Relaxed surfaces of SiSeFH (Pm)

Miller indices refer to the conventional cell with roughly a = 4.8 Å, b = 3.5 Å, c = 5.0 Å, beta = 119.6°. A slab's termination, or an adsorbate's site, needn't be the most stable one. Unless it was free, the lattice is the bulk crystal's, which may come from another functional.

A (001) slab (4 F, 4 H, 4 Se and 4 Si atoms), relaxed in r2SCAN+rVV10 with the first 8 atoms held:
16
Lattice="3.4768 0 0 0 4.794 0 0 0 29.8704" pbc="T T F"
Se 1.738 2.824 11.384
Si 0 2.267 12.723
F 0 0.691 12.997
H 0 2.902 14.052
Se 1.738 0.296 15.818
Si 0 4.532 17.157
F 0 2.957 17.431
H 0 0.373 18.486
Se 1.738 0.548 6.905
Si 0 0 8.242
F 0 3.228 8.566
H 0 0.659 9.562
Se 1.738 2.551 20.256
Si 0 2.082 21.626
F 0 0.536 22.033
H 0 2.81 22.908

A (010) slab (10 F, 10 H, 10 Se and 10 Si atoms), relaxed in r2SCAN+rVV10 with the first 22 atoms held:
40
Lattice="4.794 0 0 -0.2629 8.8681 0 0 0 31.284" pbc="T T F"
F 3.22 0.269 12.165
H 0.636 1.324 12.165
Si 2.267 4.429 12.165
F 0.691 4.703 12.165
H 2.902 5.758 12.165
Si -0.262 8.863 12.165
Se 2.824 3.09 13.904
Se 0.296 7.524 13.904
F 3.22 0.269 15.642
H 0.636 1.324 15.642
Si 2.267 4.429 15.642
F 0.691 4.703 15.642
H 2.902 5.758 15.642
Si -0.262 8.863 15.642
Se 2.824 3.09 17.38
Se 0.296 7.524 17.38
F 3.22 0.269 19.119
H 0.636 1.324 19.119
Si 2.267 4.429 19.119
F 0.691 4.703 19.119
H 2.902 5.758 19.119
Si -0.262 8.863 19.119
Se 3.242 6.094 7.538
F 1.705 3.545 7.581
H -0.074 8.637 7.69
Si 3.875 7.949 8.685
Si 2.033 4.568 8.757
F 2.95 0.07 9.052
H 0.784 5.127 9.286
Se 2.975 3.253 10.354
Se 0.239 7.372 10.541
Se 2.767 2.938 20.743
Se 0.446 7.687 20.93
H 3.312 0.693 21.998
F 0.421 4.504 22.232
Si 4.561 0.134 22.527
Si 1.609 3.515 22.599
H 2.454 4.203 23.594
Se 0.976 1.66 23.746
F 3.971 7.979 23.703

A (101) slab (6 F, 6 H, 6 Se and 6 Si atoms), relaxed in r2SCAN+rVV10 with the first 10 atoms held:
24
Lattice="3.4768 0 0 0 8.5603 0 0 0 28.6385" pbc="T T F"
H 0 3.959 11.756
Se 1.738 0.815 11.916
F 0 6.716 12.191
Si 0 8.205 12.773
H 0 8.06 14.239
Se 1.738 4.916 14.4
F 0 2.256 14.675
Si 0 3.746 15.256
H 0 3.6 16.722
Se 1.738 0.456 16.883
Se 1.738 1.158 6.975
F 0 7.029 7.148
Si 0 8.502 7.757
H 0 8.313 9.222
Se 1.738 5.188 9.389
F 0 2.532 9.79
Si 0 4.052 10.28
F 0 6.358 17.288
Si 0 7.879 17.778
Se 1.738 4.406 19.301
H 0 7.8 19.251
F 0 1.824 20.092
Si 0 3.397 20.341
H 0 3.559 21.809

A (100) slab (4 F, 4 H, 4 Se and 4 Si atoms), relaxed in r2SCAN+rVV10 with the first 8 atoms held:
16
Lattice="3.4768 0 0 0 5.1043 0 0 0 28.8362" pbc="T T F"
F 0 1.361 11.115
Se 1.738 3.819 12.168
Si 0 2.38 12.347
H 0 1.539 13.557
F 0 3.736 15.279
Se 1.738 1.089 16.333
Si 0 4.755 16.511
H 0 3.914 17.722
F 0 4.069 6.838
Se 1.738 1.409 7.947
Si 0 5.072 8.069
H 0 4.224 9.279
F 0 0.957 19.574
Se 1.738 3.468 20.526
Si 0 2.037 20.74
H 0 1.272 22.004

A (10-2) slab (7 F, 7 H, 7 Se and 7 Si atoms), relaxed in r2SCAN+rVV10 with the first 14 atoms held:
28
Lattice="3.4768 0 0 0 8.3366 0 0 0 31.699" pbc="T T F"
F 0 1.624 12.05
Se 1.738 4.736 12
H 0 7.528 12.331
Si 0 0.436 13.12
Se 1.738 0.676 14.55
F 0 5.901 14.599
H 0 3.468 14.881
Si 0 4.713 15.67
F 0 1.842 17.149
Se 1.738 4.953 17.099
H 0 7.745 17.431
Si 0 0.654 18.219
Se 1.738 0.894 19.649
F 0 6.119 19.699
F 0 1.371 7.009
H 0 7.269 7.256
Si 0 0.172 8.053
F 0 5.567 9.449
Se 1.738 0.372 9.49
H 0 3.157 9.851
Si 0 4.438 10.576
H 0 3.673 19.879
Si 0 4.885 20.717
H 0 7.86 22.124
Se 1.738 5.038 22.159
F 0 1.963 22.362
Si 0 0.577 23.153
Se 1.738 0.464 24.598

A (10-1) slab (4 F, 4 H, 4 Se and 4 Si atoms), relaxed in r2SCAN+rVV10 with the first 8 atoms held:
16
Lattice="3.4768 0 0 0 4.9793 0 0 0 29.3399" pbc="T T F"
F 0 1.094 11.219
Si 0 0.621 12.746
H 0 4.127 12.707
Se 1.738 1.559 13.852
F 0 3.892 15.488
H 0 1.946 16.976
Si 0 3.419 17.015
Se 1.738 4.358 18.121
F 0 3.429 6.929
H 0 1.401 8.32
Si 0 2.872 8.415
Se 1.738 3.739 9.583
F 0 1.705 19.891
H 0 4.515 21.062
Si 0 0.989 21.313
Se 1.738 1.71 22.577

A (20-1) slab (7 F, 7 H, 7 Se and 7 Si atoms), relaxed in r2SCAN+rVV10 with the first 10 atoms held:
28
Lattice="3.4768 0 0 0 8.872 0 0 0 30.5161" pbc="T T F"
Si 0 4.655 13.308
Se 1.738 6.009 13.826
H 0 3.344 13.982
F 0 8.841 14.138
Si 0 0.29 15.704
Se 1.738 1.644 16.222
H 0 7.851 16.378
F 0 4.476 16.534
Si 0 4.797 18.1
Se 1.738 6.151 18.618
F 0 4.2 6.86
Si 0 4.549 8.405
Se 1.738 5.9 8.938
H 0 3.258 9.118
F 0 0.01 9.221
Si 0 0.191 10.795
Se 1.738 1.489 11.45
H 0 7.711 11.387
F 0 4.342 11.752
H 0 3.498 18.801
F 0 0.171 18.996
Si 0 0.332 20.573
H 0 7.843 21.14
Se 1.738 1.614 21.261
F 0 4.619 21.437
Si 0 4.953 22.99
Se 1.738 6.292 23.553
H 0 3.654 23.691
